Relaxed surfaces of Ca3Si2Li4N6 (P-1)

Miller indices refer to the conventional cell with roughly a = 5.8 Å, b = 5.8 Å, c = 6.6 Å, alpha = 65.3°, beta = 116.8°, gamma = 118.5°. A slab's termination, or an adsorbate's site, needn't be the most stable one. Unless it was free, the lattice is the bulk crystal's, which may come from another functional.

A (11-1) slab (12 Ca, 16 Li, 24 N and 8 Si atoms), relaxed in r2SCAN:
60
Lattice="6.5051 0 0 2.6062 9.6195 0 0 0 24.6633" pbc="T T F"
Li 2.563 1.228 7.63
Li 4.261 7.267 7.641
Ca 6.349 3.423 8.008
Si 3.555 4.215 8.048
N 4.009 2.578 8.087
N 4.807 5.371 8.099
Ca 5.141 0.395 8.308
Ca 7.071 6.741 8.279
N 1.942 4.653 8.425
N 5.568 8.839 8.482
N 2.703 8.087 8.641
N 0.849 1.291 8.655
Si 3.917 9.262 9.052
Li 2.258 2.682 9.324
Li 3.175 6.192 9.277
Li 4.273 2.26 10.223
Li 5.152 5.564 10.168
Si 6.031 8.707 10.258
N 6.528 7.066 10.62
N 4.637 0.268 10.705
N 4.375 9.145 10.854
Ca 6.846 1.618 10.998
Ca 7.71 4.862 10.954
Ca 2.176 7.977 11.038
N 5.515 3.689 11.161
N 2.653 2.949 11.298
N 3.408 5.779 11.32
Si 3.859 4.131 11.724
Li 3.059 1.007 11.751
Li 4.841 7.2 11.807
Li 4.974 0.509 12.857
Si 5.956 3.578 12.939
Li 6.756 6.701 12.913
N 6.407 1.93 13.343
N 7.162 4.759 13.365
N 4.3 4.02 13.502
Ca 3.74 9.351 13.625
Ca 2.105 2.846 13.709
Ca 2.97 6.091 13.665
N 8.047 8.182 13.81
N 3.288 0.643 14.043
N 5.178 7.441 13.958
Li 5.542 5.449 14.441
Si 6.391 8.62 14.406
Li 4.663 2.145 14.495
Li 7.558 5.027 15.339
Li 6.641 1.516 15.386
Si 8.504 8.066 15.612
N 2.461 6.417 16.009
N 3.213 9.241 16.022
N 1.368 3.055 16.238
N 6.853 8.489 16.181
Ca 2.744 0.968 16.385
Ca 4.674 7.313 16.356
N 5.008 2.338 16.564
Si 6.26 3.493 16.616
N 5.806 5.131 16.577
Ca 3.467 4.285 16.655
Li 5.554 0.441 17.023
Li 7.252 6.481 17.033
